Relaxed surfaces of Ti2NbAl (Cmcm)

Miller indices refer to the conventional cell with roughly a = 6.1 Å, b = 9.5 Å, c = 4.7 Å. A slab's termination, or an adsorbate's site, needn't be the most stable one. Unless it was free, the lattice is the bulk crystal's, which may come from another functional.

A (001) slab (4 Al, 4 Nb and 8 Ti atoms), relaxed in r2SCAN:
16
Lattice="5.6303 0 0 -2.3786 5.1031 0 0 0 21.7751" pbc="T T F"
Al 4.306 0.844 7.284
Ti 1.515 0.731 7.505
Nb 0.345 3.368 7.517
Ti 3.229 3.421 7.505
Ti -0.05 1.752 9.654
Nb 2.718 1.856 9.702
Ti 1.642 4.408 9.654
Al -1.12 4.301 9.786
Al 4.372 0.802 11.989
Ti 1.609 0.695 12.122
Nb 0.534 3.247 12.073
Ti 3.302 3.351 12.122
Ti 0.022 1.682 14.27
Nb 2.906 1.736 14.258
Ti 1.736 4.372 14.27
Al -1.054 4.259 14.491

A (001) slab with F added as an adsorbate (8 Al, 1 F, 8 Nb and 16 Ti atoms), relaxed in r2SCAN with the first 16 atoms held:
33
Lattice="3.2516 5.1031 0 -8.0089 5.1031 0 0 0 21.7751" pbc="T T F"
Al -1.324 0.844 6.034
Al -3.703 5.947 6.034
Nb -5.285 3.368 6.267
Ti -2.401 3.421 6.255
Nb 0.345 3.368 6.267
Ti -6.494 5.834 6.255
Ti -0.863 5.834 6.255
Ti -4.78 8.524 6.255
Ti -0.05 1.752 8.404
Ti -3.988 4.408 8.404
Ti 1.642 4.408 8.404
Ti -2.429 6.855 8.404
Nb -2.912 1.856 8.452
Al -6.75 4.301 8.536
Al -1.12 4.301 8.536
Nb -5.291 6.959 8.452
Al -3.63 5.901 10.732
Al -1.256 0.8 10.779
Nb -5.108 3.255 10.812
Ti -2.345 3.325 10.849
Nb 0.523 3.254 10.83
Ti -0.753 5.824 10.849
Ti -6.403 5.823 10.858
Ti -4.731 8.446 10.858
Nb -2.741 1.746 13.037
Ti -3.927 4.388 13.016
Nb -5.078 6.823 12.967
Ti -2.385 6.808 13.016
Ti 0.007 1.741 13.091
Ti 1.677 4.361 13.091
Al -6.697 4.267 13.159
Al -1.15 4.32 13.164
F 1.402 2.694 14.308

A (001) slab with F added as an adsorbate (8 Al, 1 F, 8 Nb and 16 Ti atoms), relaxed in r2SCAN with the first 16 atoms held:
33
Lattice="3.2516 5.1031 0 -8.0089 5.1031 0 0 0 21.7751" pbc="T T F"
Al -1.324 0.844 6.034
Al -3.703 5.947 6.034
Nb -5.285 3.368 6.267
Ti -2.401 3.421 6.255
Nb 0.345 3.368 6.267
Ti -6.494 5.834 6.255
Ti -0.863 5.834 6.255
Ti -4.78 8.524 6.255
Ti -0.05 1.752 8.404
Ti -3.988 4.408 8.404
Ti 1.642 4.408 8.404
Ti -2.429 6.855 8.404
Nb -2.912 1.856 8.452
Al -6.75 4.301 8.536
Al -1.12 4.301 8.536
Nb -5.291 6.959 8.452
Al -1.284 0.818 10.765
Nb -5.105 3.253 10.812
Nb 0.515 3.259 10.824
Ti -2.375 3.356 10.84
Ti -6.418 5.831 10.83
Ti -0.793 5.837 10.839
Al -3.663 5.921 10.801
Ti -4.746 8.457 10.83
Nb -2.872 1.83 13.009
Nb -5.283 6.953 13.023
Ti -0.002 1.743 13.063
Al -6.775 4.317 13.132
Al -1.093 4.284 13.13
Ti -4.003 4.356 13.125
Ti 1.671 4.369 13.063
Ti -2.387 6.892 13.124
F -3.695 5.944 14.377
